Relaxed structures: CsAuTeSe2

In CsAuTeSe2, every Cs atom was replaced by Na, K or Rb. Each began in the structure of CsAuTeSe2, and the atoms and the lattice relaxed within its symmetry.

CsAuTeSe2 (C2/c), relaxed in OFR2 (VASP):
{"group": "C2/c", "cell": {"a": 6.788, "b": 13.106, "c": 7.713, "beta": 107.23}, "sites": [["Au", "4e", 0, 0.4289, 0.75], ["Cs", "4e", 0, 0.1474, 0.75], ["Se", "8f", 0.221, 0.4177, 0.5541], ["Te", "4e", 0, 0.205, 0.25]]}

CsAuTeSe2 (C2/c), relaxed in HSE12 (VASP):
{"group": "C2/c", "cell": {"a": 6.861, "b": 13.992, "c": 8.088, "beta": 105.37}, "sites": [["Au", "4e", 0, 0.4184, 0.75], ["Cs", "4e", 0, 0.1392, 0.75], ["Se", "8f", 0.2324, 0.4131, 0.5727], ["Te", "4e", 0, 0.1981, 0.25]]}

CsAuTeSe2 (C2/c), relaxed in PBEsol+D3 (SIESTA):
{"group": "C2/c", "cell": {"a": 6.782, "b": 12.888, "c": 7.267, "beta": 111.23}, "sites": [["Au", "4e", 0, 0.4199, 0.25], ["Cs", "4e", 0, 0.1411, 0.25], ["Se", "8f", 0.2082, 0.4121, 0.0324], ["Te", "4e", 0, 0.2273, 0.75]]}

NaAuTeSe2 (C2/c), relaxed in r2SCAN (VASP):
{"group": "C2/c", "cell": {"a": 6.959, "b": 10.751, "c": 7.486, "beta": 94.78}, "sites": [["Au", "4e", 0, 0.4313, 0.25], ["Na", "4e", 0, 0.1456, 0.25], ["Se", "8f", 0.2264, 0.0694, 0.9297], ["Te", "4e", 0, 0.225, 0.75]]}

NaAuTeSe2 (C2/c), relaxed in PBEsol+D3 (SIESTA) (doubtful: it relaxed to a cell whose proportions differ from the given one's by over 8%):
{"group": "C2/c", "cell": {"a": 6.67, "b": 10.496, "c": 7.113, "beta": 98.87}, "sites": [["Au", "4e", 0, 0.43, 0.25], ["Na", "4e", 0, 0.1538, 0.25], ["Se", "8f", 0.2282, 0.0698, 0.9475], ["Te", "4e", 0, 0.2515, 0.75]]}

KAuTeSe2 (C2/c), relaxed in r2SCAN (VASP):
{"group": "C2/c", "cell": {"a": 6.899, "b": 11.806, "c": 7.729, "beta": 99.27}, "sites": [["Au", "4e", 0, 0.4371, 0.25], ["K", "4e", 0, 0.1558, 0.25], ["Se", "8f", 0.247, 0.0724, 0.9341], ["Te", "4e", 0, 0.2091, 0.75]]}

KAuTeSe2 (C2/c), relaxed in OFR2 (VASP):
{"group": "C2/c", "cell": {"a": 6.782, "b": 11.568, "c": 7.566, "beta": 100.82}, "sites": [["Au", "4e", 0, 0.439, 0.25], ["K", "4e", 0, 0.1554, 0.25], ["Se", "8f", 0.2481, 0.427, 0.0573], ["Te", "4e", 0, 0.216, 0.75]]}

KAuTeSe2 (C2/c), relaxed in PBEsol+D3 (SIESTA):
{"group": "C2/c", "cell": {"a": 6.759, "b": 11.292, "c": 7.22, "beta": 102.96}, "sites": [["Au", "4e", 0, 0.4336, 0.25], ["K", "4e", 0, 0.1562, 0.25], ["Se", "8f", 0.2484, 0.0759, 0.95], ["Te", "4e", 0, 0.243, 0.75]]}

RbAuTeSe2 (C2/c), relaxed in OFR2 (VASP):
{"group": "C2/c", "cell": {"a": 6.81, "b": 12.146, "c": 7.636, "beta": 103.1}, "sites": [["Au", "4e", 0, 0.4364, 0.75], ["Rb", "4e", 0, 0.1539, 0.75], ["Se", "8f", 0.2376, 0.4238, 0.5566], ["Te", "4e", 0, 0.2099, 0.25]]}

RbAuTeSe2 (C2/c), relaxed in HSE12 (VASP):
{"group": "C2/c", "cell": {"a": 6.884, "b": 12.884, "c": 7.995, "beta": 101.34}, "sites": [["Au", "4e", 0, 0.4246, 0.75], ["Rb", "4e", 0, 0.1448, 0.75], ["Se", "8f", 0.2475, 0.4184, 0.5743], ["Te", "4e", 0, 0.2031, 0.25]]}

RbAuTeSe2 (C2/c), relaxed in PBEsol+D3 (SIESTA):
{"group": "C2/c", "cell": {"a": 6.815, "b": 11.708, "c": 7.321, "beta": 105.28}, "sites": [["Au", "4e", 0, 0.4329, 0.25], ["Rb", "4e", 0, 0.1535, 0.25], ["Se", "8f", 0.2384, 0.4208, 0.0477], ["Te", "4e", 0, 0.237, 0.75]]}

RbAuTeSe2 (C2/c), held on the lattice of CsAuTeSe2, relaxed in PBEsol (VASP):
{"group": "C2/c", "cell": {"a": 6.765, "b": 12.985, "c": 7.635, "beta": 108.06}, "sites": [["Au", "4e", 0, 0.4293, 0.75], ["Rb", "4e", 0, 0.1425, 0.75], ["Se", "8f", 0.2186, 0.4182, 0.5501], ["Te", "4e", 0, 0.2092, 0.25]]}

RbAuTeSe2 (C2/c), held on the lattice of CsAuTeSe2, relaxed in r2SCAN (VASP):
{"group": "C2/c", "cell": {"a": 6.868, "b": 13.537, "c": 7.927, "beta": 106.27}, "sites": [["Au", "4e", 0, 0.4237, 0.75], ["Rb", "4e", 0, 0.1405, 0.75], ["Se", "8f", 0.2284, 0.418, 0.5651], ["Te", "4e", 0, 0.201, 0.25]]}

RbAuTeSe2 (C2/c), held on the lattice of CsAuTeSe2, relaxed in OFR2 (VASP):
{"group": "C2/c", "cell": {"a": 6.781, "b": 13.128, "c": 7.711, "beta": 107.35}, "sites": [["Au", "4e", 0, 0.4269, 0.75], ["Rb", "4e", 0, 0.1421, 0.75], ["Se", "8f", 0.2243, 0.4186, 0.5558], ["Te", "4e", 0, 0.2066, 0.25]]}

RbAuTeSe2 (C2/c), held on the lattice of CsAuTeSe2, relaxed in PBEsol+D3 (SIESTA):
{"group": "C2/c", "cell": {"a": 6.783, "b": 12.89, "c": 7.263, "beta": 111.22}, "sites": [["Au", "4e", 0, 0.4195, 0.25], ["Rb", "4e", 0, 0.1394, 0.25], ["Se", "8f", 0.2132, 0.4134, 0.0352], ["Te", "4e", 0, 0.2294, 0.75]]}
